Relaxed structures from a DFT study of MoOCl4 adsorbed on amorphous SiO2 with 4.1 F per nm²

They can include metastable forms and reference structures, such as a clean host or a free molecule. Learned potentials proposed many of the starting structures, and made any amorphous part.

A slab (Cl4F6H6MoO55Si29), relaxed in r2SCAN+rVV10 with the first 34 atoms held:
101
Lattice="12.0481 0 0 -0.1842 12.0409 0 0 0 31" pbc="T T F"
H 6.495 8.504 5
H 1.397 2.37 5.221
H 5.891 4.253 5.189
H 11.44 11.547 5.236
O 0.269 11.591 5.618
O 0.771 2.226 5.933
O 8.161 3.645 6.092
H 10.633 4.226 6.212
Si 6.606 3.958 6.436
Si 6.571 8.685 6.449
Si 0.771 0.764 6.654
O 7.192 10.182 6.744
H 2.94 4.14 6.884
Si 9.444 3.98 7.027
O 5.941 2.668 7.147
O 7.549 7.546 7.092
O 5.076 8.57 7.086
O 2.237 0.405 7.21
O 6.488 5.182 7.481
O 9.145 0.083 7.704
O 11.695 0.874 7.784
O 9.067 5.368 7.81
O 3.884 10.753 7.875
O 9.703 2.679 7.951
Si 7.654 6.183 7.968
Si 7.948 10.878 8
Si 3.326 0.06 8.346
Si 10.2 1.178 8.301
Si 4.285 9.267 8.312
O 8.806 9.659 8.647
O 2.967 8.441 8.835
O 6.863 11.426 9.101
O 5.329 9.28 9.562
O 2.308 11.819 9.685
Si 3.003 4.291 8.332
O 2.959 5.882 8.501
O 4.468 1.168 8.659
Si 5.358 2.519 8.663
O 4.382 3.756 8.985
O 1.801 3.551 9.132
O 7.301 6.454 9.518
Si 2.836 7.034 9.594
O 6.53 2.624 9.793
O 10.347 1.088 9.9
Si 9.181 9.469 10.221
O 1.403 6.847 10.337
O 11.731 3.273 10.546
O 10.667 9.993 10.494
O 4.127 7.044 10.586
O 9.051 3.177 10.745
Si 1.299 3.302 10.655
O 8.998 7.953 10.738
Si 7.105 11.49 10.709
Si 10.459 2.357 10.91
Si 4.966 8.405 10.925
O 7.962 0.864 11.048
Si 7.619 2.438 10.977
Si 7.651 7.078 10.959
Si 1.996 0.286 11.132
O 8.153 10.347 11.099
O 1.953 1.918 11.219
O 0.311 11.805 11.327
O 6.403 7.962 11.52
O 1.703 4.58 11.596
O 5.854 11.355 11.733
Si 1.178 6.111 11.77
Si 11.431 10.582 11.787
O 3.982 9.276 11.863
O 7.955 5.916 12.032
O 0.282 9.334 12.295
O 2.727 11.615 12.265
O 10.727 1.809 12.394
O 11.713 6.095 12.377
O 7.139 2.795 12.486
O 1.935 7.137 12.806
Cl 4.73 4.87 12.935
O 10.392 11.221 12.874
Si 3.348 10.285 12.963
Si 1.141 8.475 13.371
Si 5.898 11.376 13.377
Si 10.291 0.679 13.452
F 9.275 4.237 13.497
Si 8.561 5.644 13.488
O 8.765 1.01 13.847
Si 7.411 1.895 13.82
O 6.211 0.829 13.942
Si 11.272 6.521 13.899
O 9.676 6.737 13.896
O 2.269 9.498 13.892
F 7.102 10.488 13.858
O 4.532 10.764 13.939
O 0.02 7.855 14.375
F 7.44 5.634 14.573
Cl 4.969 7.536 14.604
F 11.177 0.839 14.738
Cl 2.363 3.898 14.753
F 11.622 5.356 14.893
Mo 3.973 5.508 15.002
F 7.36 2.85 15.057
O 5.01 4.801 16.07
Cl 2.481 6.642 16.314

A slab (Cl4F6H6MoO55Si29), relaxed in r2SCAN+rVV10 with the first 34 atoms held:
101
Lattice="12.0481 0 0 -0.1842 12.0409 0 0 0 31" pbc="T T F"
H 6.495 8.504 5
H 1.397 2.37 5.221
H 5.891 4.253 5.189
H 11.44 11.547 5.236
O 0.269 11.591 5.618
O 0.771 2.226 5.933
O 8.161 3.645 6.092
H 10.633 4.226 6.212
Si 6.606 3.958 6.436
Si 6.571 8.685 6.449
Si 0.771 0.764 6.654
O 7.192 10.182 6.744
H 2.94 4.14 6.884
Si 9.444 3.98 7.027
O 5.941 2.668 7.147
O 7.549 7.546 7.092
O 5.076 8.57 7.086
O 2.237 0.405 7.21
O 6.488 5.182 7.481
O 9.145 0.083 7.704
O 11.695 0.874 7.784
O 9.067 5.368 7.81
O 3.884 10.753 7.875
O 9.703 2.679 7.951
Si 7.654 6.183 7.968
Si 7.948 10.878 8
Si 3.326 0.06 8.346
Si 10.2 1.178 8.301
Si 4.285 9.267 8.312
O 8.806 9.659 8.647
O 2.967 8.441 8.835
O 6.863 11.426 9.101
O 5.329 9.28 9.562
O 2.308 11.819 9.685
Si 3.014 4.297 8.329
O 3.011 5.892 8.467
O 4.471 1.165 8.659
Si 5.36 2.515 8.663
O 4.384 3.749 8.989
O 1.805 3.589 9.146
O 7.312 6.448 9.523
Si 2.846 7.024 9.575
O 6.533 2.622 9.792
O 10.348 1.094 9.901
Si 9.18 9.474 10.222
O 1.401 6.792 10.28
O 11.734 3.279 10.543
O 10.662 10.009 10.491
O 4.125 7.044 10.582
O 9.05 3.181 10.749
Si 1.302 3.313 10.664
O 9.004 7.958 10.74
Si 7.103 11.493 10.71
Si 10.46 2.364 10.909
Si 4.968 8.402 10.924
O 7.965 0.866 11.048
Si 7.618 2.439 10.979
Si 7.66 7.078 10.962
Si 1.997 0.289 11.131
O 8.146 10.345 11.1
O 1.957 1.922 11.211
O 0.311 11.812 11.331
O 6.405 7.953 11.518
O 1.699 4.575 11.63
Si 1.177 6.116 11.743
O 5.854 11.367 11.737
Si 11.42 10.597 11.789
O 3.997 9.276 11.871
O 7.977 5.929 12.048
O 0.247 9.348 12.319
O 2.73 11.616 12.26
O 10.73 1.821 12.395
O 11.711 6.105 12.351
O 7.128 2.798 12.485
O 1.929 7.186 12.723
O 10.379 11.237 12.871
Cl 4.671 5.005 12.966
Si 3.35 10.287 12.963
Si 1.139 8.478 13.357
Si 5.896 11.384 13.381
Si 10.29 0.693 13.451
F 9.277 4.208 13.487
Si 8.582 5.624 13.495
O 8.762 1.016 13.841
Si 7.411 1.901 13.821
Si 11.31 6.487 13.895
O 9.709 6.686 13.944
O 2.267 9.5 13.884
F 7.1 10.493 13.86
O 4.528 10.774 13.942
O 6.213 0.834 13.954
O 0.061 7.815 14.383
F 7.444 5.596 14.574
F 11.172 0.848 14.74
Cl 5.077 7.611 14.697
F 11.707 5.293 14.837
F 7.393 2.858 15.058
Mo 4.277 5.503 15.164
O 2.664 5.836 15.301
Cl 4.254 3.241 15.53
Cl 5.178 5.739 17.238

A slab (Cl4F6H6MoO55Si29), relaxed in r2SCAN+rVV10 with the first 34 atoms held:
101
Lattice="12.0481 0 0 -0.1842 12.0409 0 0 0 31" pbc="T T F"
H 6.495 8.504 5
H 1.397 2.37 5.221
H 5.891 4.253 5.189
H 11.44 11.547 5.236
O 0.269 11.591 5.618
O 0.771 2.226 5.933
O 8.161 3.645 6.092
H 10.633 4.226 6.212
Si 6.606 3.958 6.436
Si 6.571 8.685 6.449
Si 0.771 0.764 6.654
O 7.192 10.182 6.744
H 2.94 4.14 6.884
Si 9.444 3.98 7.027
O 5.941 2.668 7.147
O 7.549 7.546 7.092
O 5.076 8.57 7.086
O 2.237 0.405 7.21
O 6.488 5.182 7.481
O 9.145 0.083 7.704
O 11.695 0.874 7.784
O 9.067 5.368 7.81
O 3.884 10.753 7.875
O 9.703 2.679 7.951
Si 7.654 6.183 7.968
Si 7.948 10.878 8
Si 3.326 0.06 8.346
Si 10.2 1.178 8.301
Si 4.285 9.267 8.312
O 8.806 9.659 8.647
O 2.967 8.441 8.835
O 6.863 11.426 9.101
O 5.329 9.28 9.562
O 2.308 11.819 9.685
Si 3.009 4.294 8.33
O 2.993 5.888 8.476
O 4.47 1.164 8.659
Si 5.359 2.516 8.663
O 4.382 3.749 8.987
O 1.801 3.575 9.138
O 7.303 6.459 9.516
Si 2.838 7.026 9.58
O 6.533 2.618 9.792
O 10.352 1.103 9.902
Si 9.183 9.477 10.222
O 1.391 6.81 10.288
O 10.661 10.021 10.501
O 11.737 3.29 10.559
O 4.121 7.035 10.586
Si 1.307 3.316 10.663
O 9.004 7.96 10.736
Si 7.104 11.493 10.709
O 9.045 3.185 10.757
Si 10.46 2.373 10.912
Si 4.965 8.396 10.919
Si 7.615 2.439 10.983
Si 7.657 7.083 10.954
Si 2.004 0.289 11.134
O 7.965 0.865 11.055
O 8.146 10.345 11.099
O 1.958 1.922 11.209
O 0.319 11.814 11.352
O 6.401 7.953 11.521
O 1.729 4.591 11.606
Si 1.182 6.121 11.749
O 5.853 11.356 11.733
Si 11.411 10.609 11.804
O 3.99 9.261 11.87
O 7.971 5.92 12.023
O 0.228 9.354 12.341
O 2.749 11.616 12.256
O 10.719 1.833 12.399
O 11.725 6.076 12.38
O 7.112 2.793 12.486
O 1.928 7.197 12.724
O 10.366 11.257 12.879
Si 3.357 10.281 12.96
Si 1.135 8.483 13.363
Si 5.912 11.359 13.375
Si 10.281 0.713 13.464
Si 8.526 5.694 13.508
Cl 4.074 3.185 13.615
F 9.178 4.26 13.593
Si 7.388 1.907 13.831
F 7.129 10.478 13.84
O 8.763 1.057 13.875
Si 11.279 6.505 13.899
O 9.685 6.751 13.894
O 2.268 9.504 13.885
O 4.554 10.726 13.938
O 6.222 0.803 13.957
O 1.021 3.033 13.991
O 0.063 7.811 14.391
F 7.358 5.792 14.539
F 11.178 0.86 14.747
F 11.586 5.326 14.893
F 7.298 2.863 15.066
Mo 2.284 3.101 15.054
Cl 2.715 5.321 15.428
Cl 2.867 0.935 15.465
Cl 1.232 3.098 17.078

A slab (Cl4F6H6MoO55Si29), relaxed in r2SCAN+rVV10 with the first 34 atoms held:
101
Lattice="12.0481 0 0 -0.1842 12.0409 0 0 0 31" pbc="T T F"
H 6.495 8.504 5
H 1.397 2.37 5.221
H 5.891 4.253 5.189
H 11.44 11.547 5.236
O 0.269 11.591 5.618
O 0.771 2.226 5.933
O 8.161 3.645 6.092
H 10.633 4.226 6.212
Si 6.606 3.958 6.436
Si 6.571 8.685 6.449
Si 0.771 0.764 6.654
O 7.192 10.182 6.744
H 2.94 4.14 6.884
Si 9.444 3.98 7.027
O 5.941 2.668 7.147
O 7.549 7.546 7.092
O 5.076 8.57 7.086
O 2.237 0.405 7.21
O 6.488 5.182 7.481
O 9.145 0.083 7.704
O 11.695 0.874 7.784
O 9.067 5.368 7.81
O 3.884 10.753 7.875
O 9.703 2.679 7.951
Si 7.654 6.183 7.968
Si 7.948 10.878 8
Si 3.326 0.06 8.346
Si 10.2 1.178 8.301
Si 4.285 9.267 8.312
O 8.806 9.659 8.647
O 2.967 8.441 8.835
O 6.863 11.426 9.101
O 5.329 9.28 9.562
O 2.308 11.819 9.685
Si 2.939 4.281 8.342
O 2.956 5.878 8.479
Si 5.321 2.53 8.63
O 4.471 1.158 8.656
O 4.312 3.725 8.99
O 1.725 3.565 9.166
O 7.387 6.438 9.546
O 6.562 2.694 9.646
Si 2.872 7.02 9.591
O 10.283 1.075 9.912
Si 9.287 9.536 10.197
O 1.479 6.761 10.38
O 10.844 9.893 10.402
O 4.189 7.028 10.551
O 11.721 3.137 10.728
Si 1.292 3.24 10.707
O 9.035 8.05 10.75
Si 7.176 11.564 10.7
O 9.016 3.228 10.756
Si 7.527 2.583 10.919
Si 5.012 8.396 10.913
Si 10.358 2.304 10.972
Si 7.725 7.126 10.964
O 8.392 10.573 11.047
O 7.799 1.007 11.132
Si 2.046 0.24 11.164
O 1.989 1.866 11.232
O 0.371 11.718 11.424
O 6.459 7.996 11.49
O 1.756 4.484 11.659
Si 11.711 10.304 11.701
O 5.959 11.241 11.717
Si 1.297 6.035 11.824
O 4.058 9.228 11.901
O 0.741 9.136 11.989
O 6.813 3.171 12.247
O 8.083 6.093 12.157
O 2.86 11.595 12.239
O 11.833 6.066 12.435
O 10.337 1.716 12.482
O 2.139 7.005 12.839
Si 3.486 10.288 12.979
Si 1.398 8.396 13.297
Cl 10.508 10.508 13.337
Si 5.966 11.544 13.326
O 6.027 1.067 13.639
Si 6.805 2.471 13.71
Si 8.344 6.395 13.722
F 10.236 3.886 13.798
Si 9.889 2.346 13.897
Si 11.433 6.558 13.944
O 2.427 9.474 13.906
O 4.688 10.785 13.932
O 9.858 6.803 14.034
F 7.293 10.987 13.955
O 8.32 2.202 14.199
F 7.434 7.578 14.204
O 0.194 7.932 14.275
F 7.944 5.128 14.55
Cl 1.377 0.844 14.687
F 6.012 3.364 14.714
F 11.895 5.506 15.014
O 10.716 1.694 15.109
Mo 11.668 0.435 16.136
Cl 0.422 10.466 16.563
Cl 9.466 11.496 16.59
O -0.003 1.287 17.499
